Relaxed structures: Pnma TiSi(110) on P6/mmm BaAg5(11-21)

3 cells of TiSi(110) on 2 of BaAg5(11-21), with [1-10] along [1-213]; the film is strained by +2.2% and −4.4% in the plane and +0.7% along its normal. The learned potential PET-MAD placed the film on the substrate, for up to three pairs of terminations. DFT then relaxed up to 6 Å on each side of the interface, with the rest of the substrate held and the rest of the film rigid, and the same atoms of each slab alone.

The interface (50 Ag, 10 Ba, 48 Si and 48 Ti atoms), relaxed in r2SCAN+rVV10:
156
Lattice="7.3856 0 0 -0.989 14.738 0 0 0 38.4" pbc="T T F"
Ag 0.404 6.526 7.076
Ag -0.091 13.895 7.076
Ba 2.898 4.193 7.67
Ba 2.403 11.562 7.67
Ag 3.088 0.506 8.008
Ag 0.523 1.746 7.959
Ag 6.59 4.251 8.009
Ag 5.182 6.731 7.957
Ag 2.594 7.875 8.008
Ag 0.028 9.115 7.959
Ag 6.096 11.62 8.009
Ag 4.688 14.1 7.957
Ag 5.353 1.898 9.113
Ag 4.859 9.267 9.113
Ag 2.847 2.029 10.376
Ag 0.277 3.178 10.396
Ag 5.06 4.393 10.378
Ba 0.038 6.87 10.393
Ag 3.739 6.88 10.398
Ag 2.353 9.398 10.376
Ag -0.217 10.547 10.396
Ag 4.565 11.762 10.378
Ba -0.456 14.239 10.393
Ag 3.245 14.249 10.398
Ag 2.535 4.533 11.589
Ag 2.041 11.902 11.589
Ag 1.396 2.148 12.821
Ba 5.089 2.148 12.821
Ag 0 4.604 12.821
Ag 4.841 5.833 12.821
Ag 2.297 7.061 12.821
Ag 0.901 9.517 12.821
Ba 4.594 9.517 12.821
Ag -0.494 11.973 12.821
Ag 4.347 13.202 12.821
Ag 1.802 14.43 12.821
Ag -0.253 7.155 14.046
Ag -0.787 14.531 14.043
Ag 6.039 4.629 15.138
Ba 2.255 4.661 15.243
Ag 5.37 12.028 15.224
Ba 1.714 12.165 15.189
Ag 2.489 1.144 15.255
Ag 4.63 7.136 15.266
Ag 2.031 8.389 15.263
Ag 4.061 14.618 15.298
Ag -0.455 9.655 15.448
Ag -0.051 2.211 15.58
Ag 4.3 9.648 16.419
Ag 4.741 2.461 16.66
Ag 4.766 5.161 17.387
Ag 3.519 0.129 17.623
Ag 3.15 7.291 17.63
Ag 3.768 12.127 17.594
Ba -0.96 14.311 17.634
Ag 1.756 9.959 17.666
Ag 2.102 2.558 17.779
Ba -0.117 7.132 17.788
Ag 6.428 10.566 18.083
Ag 6.849 3.396 18.346
Ti 3.951 9.039 19.516
Ti 4.138 3.918 19.592
Si 5.312 1.547 19.67
Si 4.809 6.526 19.695
Ti 3.586 13.772 19.748
Si 1.62 4.178 19.774
Si 4.822 11.527 19.823
Si 1.491 9.041 20.02
Si 1.127 13.991 20.023
Ti 2.141 11.453 20.518
Ti 2.785 1.618 20.569
Ti 2.394 6.52 20.594
Ti 6.928 5.175 20.983
Ti 6.702 10.089 21.022
Ti 7.325 0.281 21.11
Si -0.185 12.517 21.249
Si 0.471 2.698 21.26
Si 0.144 7.589 21.253
Si 4.517 5.23 21.668
Si 4.248 10.143 21.694
Si 4.89 0.355 21.755
Ti 5.114 7.755 22.04
Ti 5.425 2.853 22.063
Ti 4.792 12.695 22.13
Ti 2.483 4.026 22.491
Ti 2.197 8.924 22.55
Ti 1.868 13.841 22.579
Si 3.404 1.679 23.012
Si 3.092 6.577 23.002
Si 2.763 11.477 22.987
Si 0.068 4.106 23.234
Si -0.242 9.006 23.252
Si -0.557 13.915 23.284
Ti 0.965 1.61 23.69
Ti 0.642 6.52 23.675
Ti 0.317 11.426 23.681
Ti 5.241 5.188 24.127
Ti 4.932 10.1 24.136
Ti 5.596 0.284 24.169
Si 6.157 2.692 24.561
Si 5.827 7.591 24.553
Si 5.507 12.503 24.582
Si 2.79 5.155 24.842
Si 3.131 0.253 24.865
Si 2.472 10.072 24.853
Ti 3.712 2.794 25.266
Ti 3.382 7.707 25.266
Ti 3.053 12.62 25.266
Ti 0.759 4.014 25.758
Ti 0.429 8.927 25.758
Ti 0.099 13.84 25.758
Si 1.67 1.648 26.168
Si 1.341 6.561 26.168
Si 1.011 11.474 26.168
Si 5.709 4.129 26.435
Si 5.379 9.042 26.435
Si 5.05 13.954 26.435
Ti 6.608 1.613 26.858
Ti 6.278 6.526 26.858
Ti 5.948 11.439 26.858
Ti 3.854 0.286 27.328
Ti 3.524 5.199 27.328
Ti 3.195 10.112 27.328
Si 4.412 2.708 27.753
Si 4.083 7.621 27.753
Si 3.753 12.533 27.753
Si 1.419 0.232 27.994
Si 1.089 5.145 27.994
Si 0.76 10.057 27.994
Ti 1.998 2.803 28.446
Ti 1.669 7.716 28.446
Ti 1.339 12.629 28.446
Ti 6.452 3.97 28.907
Ti 6.123 8.882 28.907
Ti 5.793 13.795 28.907
Si -0.036 1.59 29.297
Si -0.365 6.503 29.297
Si -0.695 11.415 29.297
Si 4.053 4.119 29.76
Si 3.723 9.031 29.76
Si 3.393 13.944 29.76
Ti 4.927 1.637 29.984
Ti 4.597 6.55 29.984
Ti 4.267 11.463 29.984
Ti 2.11 0.308 30.383
Ti 1.78 5.221 30.383
Ti 1.45 10.133 30.383
Si 2.754 2.716 31.068
Si 2.425 7.628 31.068
Si 2.095 12.541 31.068
Si 6.98 0.334 31.277
Si 6.65 5.247 31.277
Si 6.32 10.159 31.277
Ti 0.284 2.839 31.382
Ti -0.046 7.751 31.382
Ti -0.375 12.664 31.382

The strained slab of Pnma TiSi(110) alone (48 Si and 48 Ti atoms), relaxed in r2SCAN+rVV10:
96
Lattice="7.3856 0 0 -0.989 14.738 0 0 0 25.6" pbc="T T F"
Ti 4.245 3.972 6.907
Ti 3.915 8.885 6.907
Ti 3.585 13.797 6.907
Si 5.269 1.564 6.993
Si 4.939 6.477 6.993
Si 4.609 11.39 6.993
Si 1.792 4.139 7.226
Si 1.462 9.052 7.226
Si 1.132 13.965 7.226
Ti 2.784 1.615 7.903
Ti 2.454 6.527 7.903
Ti 2.125 11.44 7.903
Ti 7.323 0.283 8.291
Ti 6.993 5.196 8.291
Ti 6.663 10.108 8.291
Si 0.506 2.707 8.53
Si 0.176 7.619 8.53
Si -0.154 12.532 8.53
Si 4.899 0.327 8.987
Si 4.569 5.24 8.987
Si 4.24 10.153 8.987
Ti 5.465 2.852 9.34
Ti 5.136 7.765 9.34
Ti 4.806 12.677 9.34
Ti 2.549 4.014 9.855
Ti 2.219 8.926 9.855
Ti 1.889 13.839 9.855
Si 3.455 1.666 10.311
Si 3.125 6.579 10.311
Si 2.796 11.492 10.311
Si 0.112 4.111 10.534
Si -0.217 9.024 10.534
Si -0.547 13.936 10.534
Ti 1.006 1.616 10.975
Ti 0.677 6.528 10.975
Ti 0.347 11.441 10.975
Ti 5.624 0.284 11.425
Ti 5.294 5.197 11.425
Ti 4.965 10.109 11.425
Si 6.194 2.689 11.846
Si 5.864 7.602 11.846
Si 5.534 12.515 11.846
Si 3.165 0.251 12.152
Si 2.836 5.164 12.152
Si 2.506 10.076 12.152
Ti 3.747 2.802 12.556
Ti 3.418 7.714 12.556
Ti 3.088 12.627 12.556
Ti 0.794 4.022 13.048
Ti 0.464 8.934 13.048
Ti 0.135 13.847 13.048
Si 1.706 1.656 13.458
Si 1.376 6.568 13.458
Si 1.046 11.481 13.458
Si 5.744 4.136 13.724
Si 5.415 9.049 13.724
Si 5.085 13.962 13.724
Ti 6.643 1.621 14.147
Ti 6.313 6.533 14.147
Ti 5.984 11.446 14.147
Ti 3.889 0.294 14.618
Ti 3.559 5.206 14.618
Ti 3.23 10.119 14.618
Si 4.448 2.715 15.042
Si 4.118 7.628 15.042
Si 3.788 12.541 15.042
Si 1.454 0.24 15.284
Si 1.125 5.152 15.284
Si 0.795 10.065 15.284
Ti 2.034 2.811 15.736
Ti 1.704 7.723 15.736
Ti 1.374 12.636 15.736
Ti 6.488 3.977 16.197
Ti 6.158 8.89 16.197
Ti 5.828 13.803 16.197
Si 0 1.597 16.586
Si -0.33 6.51 16.586
Si -0.66 11.423 16.586
Si 4.088 4.126 17.05
Si 3.758 9.039 17.05
Si 3.429 13.951 17.05
Ti 4.962 1.645 17.273
Ti 4.632 6.558 17.273
Ti 4.303 11.47 17.273
Ti 2.145 0.315 17.673
Ti 1.815 5.228 17.673
Ti 1.486 10.14 17.673
Si 2.79 2.723 18.358
Si 2.46 7.636 18.358
Si 2.13 12.548 18.358
Si 7.015 0.341 18.566
Si 6.685 5.254 18.566
Si 6.356 10.166 18.566
Ti 0.319 2.846 18.671
Ti -0.011 7.759 18.671
Ti -0.34 12.672 18.671

The interface (50 Ag, 10 Ba, 48 Si and 48 Ti atoms), relaxed in r2SCAN+rVV10:
156
Lattice="7.3856 0 0 -0.989 14.738 0 0 0 38.4" pbc="T T F"
Ba 5.581 1.683 7.298
Ba 5.087 9.052 7.298
Ag 1.939 1.661 7.544
Ag 0.673 4.143 7.465
Ag 5.361 5.323 7.544
Ag 2.801 6.421 7.467
Ag 1.445 9.03 7.544
Ag 0.179 11.512 7.465
Ag 4.866 12.692 7.544
Ag 2.306 13.79 7.467
Ag 0.287 6.636 8.674
Ag -0.208 14.005 8.674
Ag 3.078 0.578 9.894
Ag 0.469 1.773 9.92
Ba 2.823 4.265 9.912
Ag 6.521 4.26 9.897
Ag 5.154 6.783 9.92
Ag 2.584 7.947 9.894
Ag -0.025 9.142 9.92
Ba 2.328 11.634 9.912
Ag 6.026 11.629 9.897
Ag 4.66 14.152 9.92
Ag 5.317 1.931 11.098
Ag 4.823 9.3 11.098
Ag 2.792 1.994 12.344
Ag 0.247 3.222 12.344
Ag 5.089 4.45 12.344
Ba 0 6.907 12.344
Ag 3.693 6.907 12.344
Ag 2.297 9.363 12.344
Ag -0.247 10.591 12.344
Ag 4.594 11.819 12.344
Ba -0.494 14.276 12.344
Ag 3.198 14.276 12.344
Ag 2.536 4.539 13.524
Ag 2.013 11.933 13.521
Ag -0.042 4.61 14.742
Ag 2.281 7.134 14.704
Ag 0.901 9.547 14.725
Ag 1.361 2.126 14.795
Ag 4.868 5.954 14.802
Ba 4.547 9.465 14.753
Ag -0.574 11.974 14.808
Ag 4.294 13.242 14.803
Ag 1.729 14.44 14.798
Ba 5.106 2.069 14.889
Ag -0.211 7.234 16.002
Ag -0.798 14.495 16.101
Ag -0.662 9.911 16.924
Ba 2.482 4.9 16.957
Ba 1.98 11.945 17.087
Ag 6.068 4.884 17.18
Ag 2.093 8.428 17.212
Ag 0.095 2.311 17.263
Ag 5.368 12.321 17.262
Ag 2.497 0.827 17.431
Ag 4.876 7.456 17.64
Ag 4.139 14.65 18.073
Ag 4.569 2.66 18.236
Ag 4.401 9.952 18.698
Ti -0.529 13.961 19.249
Ti -0.213 8.856 19.32
Ti 0.063 4.031 19.432
Si 6.362 11.394 19.372
Si 6.422 6.369 19.475
Si 6.675 1.515 19.582
Si 2.245 8.827 19.701
Si 1.959 13.808 19.67
Si 2.562 3.909 19.874
Ti 1.884 1.539 20.329
Ti 1.559 6.426 20.38
Ti 1.29 11.387 20.407
Ti 4.11 12.722 20.683
Ti 4.429 7.788 20.779
Ti 4.76 2.886 20.939
Si 4.199 0.466 21.087
Si 3.878 5.386 21.063
Si 3.499 10.309 21.113
Si 6.53 12.675 21.408
Si 7.194 2.825 21.534
Si 6.848 7.734 21.471
Ti 5.958 10.148 21.778
Ti 6.635 0.3 21.877
Ti 6.29 5.22 21.889
Ti 1.504 8.972 22.305
Ti 1.177 13.87 22.307
Ti 1.828 4.061 22.387
Si 1.28 1.484 22.791
Si 0.923 6.417 22.8
Si 0.57 11.324 22.791
Si 3.947 8.882 23.026
Si 3.611 13.778 23.01
Si 4.259 3.991 23.086
Ti 3.716 1.551 23.488
Ti 3.375 6.475 23.473
Ti 3.034 11.38 23.475
Ti 6.156 7.807 23.922
Ti 5.828 12.717 23.896
Ti 6.474 2.876 23.951
Si 5.255 10.311 24.328
Si 5.902 0.466 24.352
Si 5.579 5.404 24.365
Si 1.226 7.838 24.641
Si 0.892 12.743 24.636
Si 1.551 2.907 24.654
Ti 0.97 0.369 25.054
Ti 0.64 5.282 25.054
Ti 0.311 10.195 25.054
Ti 3.594 4.062 25.546
Ti 3.264 8.975 25.546
Ti 2.934 13.887 25.546
Si 3.012 1.515 25.956
Si 2.682 6.428 25.956
Si 2.352 11.341 25.956
Si 6.029 3.947 26.223
Si 5.699 8.86 26.223
Si 5.37 13.773 26.223
Ti 5.46 1.55 26.646
Ti 5.13 6.463 26.646
Ti 4.801 11.376 26.646
Ti 0.828 2.877 27.116
Ti 0.498 7.79 27.116
Ti 0.169 12.703 27.116
Si 0.27 0.456 27.541
Si -0.06 5.368 27.541
Si -0.39 10.281 27.541
Si 3.263 2.931 27.782
Si 2.933 7.844 27.782
Si 2.603 12.757 27.782
Ti 2.684 0.36 28.235
Ti 2.354 5.273 28.235
Ti 2.024 10.186 28.235
Ti 5.286 4.107 28.696
Ti 4.956 9.019 28.696
Ti 4.626 13.932 28.696
Si 4.718 1.574 29.085
Si 4.388 6.486 29.085
Si 4.058 11.399 29.085
Si 0.3 3.958 29.549
Si -0.03 8.87 29.549
Si -0.36 13.783 29.549
Ti 7.141 1.526 29.772
Ti 6.811 6.439 29.772
Ti 6.481 11.352 29.772
Ti 2.572 2.856 30.172
Ti 2.243 7.769 30.172
Ti 1.913 12.681 30.172
Si 1.928 0.448 30.856
Si 1.598 5.361 30.856
Si 1.268 10.273 30.856
Si 5.088 2.83 31.065
Si 4.758 7.743 31.065
Si 4.428 12.655 31.065
Ti 4.398 0.325 31.17
Ti 4.069 5.238 31.17
Ti 3.739 10.15 31.17

The interface (50 Ag, 10 Ba, 48 Si and 48 Ti atoms), relaxed in r2SCAN+rVV10:
156
Lattice="7.3856 0 0 -0.989 14.738 0 0 0 38.4" pbc="T T F"
Ag 0.404 6.526 6.853
Ag -0.091 13.895 6.853
Ba 2.898 4.193 7.447
Ba 2.403 11.562 7.447
Ag 0.523 1.746 7.736
Ag 5.182 6.731 7.734
Ag 0.028 9.115 7.736
Ag 4.688 14.1 7.734
Ag 3.088 0.506 7.785
Ag 6.59 4.251 7.786
Ag 2.594 7.875 7.785
Ag 6.096 11.62 7.786
Ag 5.353 1.898 8.89
Ag 4.859 9.267 8.89
Ag 2.847 2.029 10.153
Ag 0.277 3.178 10.173
Ag 5.06 4.393 10.155
Ba 0.038 6.87 10.17
Ag 3.739 6.88 10.175
Ag 2.353 9.398 10.153
Ag -0.217 10.547 10.173
Ag 4.565 11.762 10.155
Ba -0.456 14.239 10.17
Ag 3.245 14.249 10.175
Ag 2.535 4.533 11.366
Ag 2.041 11.902 11.366
Ag 1.396 2.148 12.598
Ba 5.089 2.148 12.598
Ag 0 4.604 12.598
Ag 4.841 5.833 12.598
Ag 2.297 7.061 12.598
Ag 0.901 9.517 12.598
Ba 4.594 9.517 12.598
Ag -0.494 11.973 12.598
Ag 4.347 13.202 12.598
Ag 1.802 14.43 12.598
Ag -0.235 7.141 13.783
Ag -0.73 14.541 13.814
Ag 2.6 1.135 14.873
Ag 4.678 7.309 14.982
Ag 2.047 8.453 14.952
Ag 5.467 12.131 15.046
Ag 5.9 4.729 15.088
Ba 2.333 4.904 15.083
Ba 1.661 12.211 15.117
Ag 4.197 14.615 15.052
Ag 0.023 2.347 15.166
Ag -0.547 9.635 15.195
Ag 4.27 9.884 16.183
Ag 4.834 2.408 16.311
Ag 2.121 2.539 17.145
Ag 1.345 9.765 17.236
Ag 2.581 14.721 17.222
Ag 3.346 7.616 17.331
Ba -0.431 6.905 17.444
Ag 3.956 12.367 17.4
Ba 7.264 0.069 17.814
Ag 4.44 4.732 17.769
Ag 7 3.469 17.979
Ag 6.295 10.916 18.114
Si 2.503 6.156 19.038
Si 2.342 11.119 19.045
Si 2.896 1.298 19.188
Ti 2.09 3.691 19.64
Ti 1.857 8.61 19.699
Ti 1.642 13.472 19.654
Ti 5.001 2.609 20.026
Ti 4.421 12.385 20.138
Si 4.655 0.039 20.233
Ti 4.633 7.462 20.159
Si 3.958 9.843 20.218
Si 4.141 4.94 20.34
Si -0.483 12.245 20.485
Si 0.066 2.389 20.573
Si -0.274 7.339 20.638
Ti 6.525 4.896 21.195
Ti 6.26 9.825 21.201
Ti 5.935 14.715 21.287
Ti 2.243 1.308 21.61
Ti 1.923 6.22 21.554
Ti 1.645 11.132 21.566
Si 1.327 3.815 22.016
Si 1.028 8.747 22.035
Si 0.731 13.632 22.008
Si 4.736 1.336 22.27
Si 4.388 6.24 22.32
Si 4.095 11.134 22.282
Ti 3.811 3.704 22.673
Ti 3.496 8.621 22.659
Ti 3.192 13.529 22.652
Ti 6.76 2.507 23.175
Ti 6.433 7.415 23.191
Ti 6.125 12.336 23.151
Si 5.845 4.864 23.624
Si 5.527 9.78 23.621
Si 5.184 14.692 23.646
Si 1.829 2.395 23.884
Si 1.512 7.303 23.875
Si 1.193 12.217 23.867
Ti 0.924 4.903 24.318
Ti 0.6 9.819 24.32
Ti 0.271 14.726 24.317
Ti 4.038 1.329 24.763
Ti 3.708 6.242 24.763
Ti 3.378 11.154 24.763
Si 3.138 3.84 25.2
Si 2.808 8.753 25.2
Si 2.478 13.666 25.2
Si 6.489 1.369 25.48
Si 6.16 6.281 25.48
Si 5.83 11.194 25.48
Ti 5.578 3.735 25.889
Ti 5.248 8.647 25.889
Ti 4.918 13.56 25.889
Ti 1.133 2.526 26.362
Ti 0.804 7.439 26.362
Ti 0.474 12.351 26.362
Si 0.227 4.878 26.764
Si -0.102 9.79 26.764
Si -0.432 14.703 26.764
Si 3.567 2.381 27.042
Si 3.237 7.293 27.042
Si 2.908 12.206 27.042
Ti 2.654 4.905 27.533
Ti 2.324 9.817 27.533
Ti 1.994 14.73 27.533
Ti 5.77 1.324 27.936
Ti 5.441 6.236 27.936
Ti 5.111 11.149 27.936
Si 4.866 3.811 28.329
Si 4.536 8.724 28.329
Si 4.206 13.637 28.329
Si 0.844 1.349 28.628
Si 0.514 6.262 28.628
Si 0.185 11.175 28.628
Ti -0.086 3.721 29.028
Ti -0.416 8.634 29.028
Ti -0.746 13.546 29.028
Ti 2.829 2.551 29.486
Ti 2.5 7.464 29.486
Ti 2.17 12.377 29.486
Si 2.236 0.039 30.144
Si 1.906 4.951 30.144
Si 1.577 9.864 30.144
Si 5.208 2.482 30.367
Si 4.878 7.395 30.367
Si 4.549 12.308 30.367
Ti 4.756 0.026 30.496
Ti 4.426 4.939 30.496
Ti 4.097 9.852 30.496
Ti 0.02 1.386 30.959
Ti -0.309 6.298 30.959
Ti -0.639 11.211 30.959
Si 6.662 3.828 31.597
Si 6.332 8.74 31.597
Si 6.003 13.653 31.597

The strained slab of Pnma TiSi(110) alone (48 Si and 48 Ti atoms), relaxed in r2SCAN+rVV10:
96
Lattice="7.3856 0 0 -0.989 14.738 0 0 0 25.6" pbc="T T F"
Si 2.958 1.256 6.513
Si 2.628 6.169 6.513
Si 2.299 11.081 6.513
Ti 2.165 3.637 7.119
Ti 1.835 8.55 7.119
Ti 1.506 13.462 7.119
Ti 4.97 2.548 7.627
Ti 4.641 7.46 7.627
Ti 4.311 12.373 7.627
Si 4.549 0.014 7.695
Si 4.22 4.926 7.695
Si 3.89 9.839 7.695
Si 0.061 2.412 8.055
Si -0.269 7.325 8.055
Si -0.599 12.237 8.055
Ti 6.538 4.894 8.701
Ti 6.208 9.806 8.701
Ti 5.878 14.719 8.701
Ti 2.251 1.293 9.033
Ti 1.921 6.205 9.033
Ti 1.592 11.118 9.033
Si 1.335 3.809 9.486
Si 1.005 8.722 9.486
Si 0.676 13.634 9.486
Si 4.7 1.291 9.775
Si 4.371 6.204 9.775
Si 4.041 11.117 9.775
Ti 3.803 3.685 10.142
Ti 3.473 8.597 10.142
Ti 3.143 13.51 10.142
Ti 6.73 2.496 10.654
Ti 6.401 7.409 10.654
Ti 6.071 12.322 10.654
Si 5.815 4.853 11.111
Si 5.486 9.765 11.111
Si 5.156 14.678 11.111
Si 1.809 2.375 11.345
Si 1.479 7.288 11.345
Si 1.149 12.2 11.345
Ti 0.895 4.887 11.789
Ti 0.566 9.8 11.789
Ti 0.236 14.713 11.789
Ti 4.004 1.31 12.241
Ti 3.674 6.222 12.241
Ti 3.344 11.135 12.241
Si 3.104 3.821 12.677
Si 2.774 8.733 12.677
Si 2.445 13.646 12.677
Si 6.455 1.349 12.957
Si 6.126 6.262 12.957
Si 5.796 11.174 12.957
Ti 5.544 3.715 13.366
Ti 5.214 8.628 13.366
Ti 4.884 13.54 13.366
Ti 1.099 2.506 13.839
Ti 0.77 7.419 13.839
Ti 0.44 12.332 13.839
Si 0.193 4.858 14.241
Si -0.136 9.771 14.241
Si -0.466 14.684 14.241
Si 3.533 2.361 14.52
Si 3.203 7.274 14.52
Si 2.874 12.186 14.52
Ti 2.62 4.885 15.01
Ti 2.29 9.798 15.01
Ti 1.96 14.71 15.01
Ti 5.736 1.304 15.414
Ti 5.407 6.217 15.414
Ti 5.077 11.129 15.414
Si 4.832 3.792 15.806
Si 4.502 8.704 15.806
Si 4.172 13.617 15.806
Si 0.81 1.33 16.105
Si 0.48 6.242 16.105
Si 0.151 11.155 16.105
Ti -0.12 3.701 16.505
Ti -0.45 8.614 16.505
Ti -0.78 13.527 16.505
Ti 2.795 2.532 16.963
Ti 2.466 7.444 16.963
Ti 2.136 12.357 16.963
Si 2.202 0.019 17.622
Si 1.872 4.932 17.622
Si 1.543 9.845 17.622
Si 5.174 2.463 17.844
Si 4.845 7.375 17.844
Si 4.515 12.288 17.844
Ti 4.722 0.007 17.973
Ti 4.392 4.92 17.973
Ti 4.063 9.832 17.973
Ti -0.014 1.366 18.436
Ti -0.343 6.279 18.436
Ti -0.673 11.191 18.436
Si 6.628 3.808 19.074
Si 6.298 8.721 19.074
Si 5.968 13.634 19.074
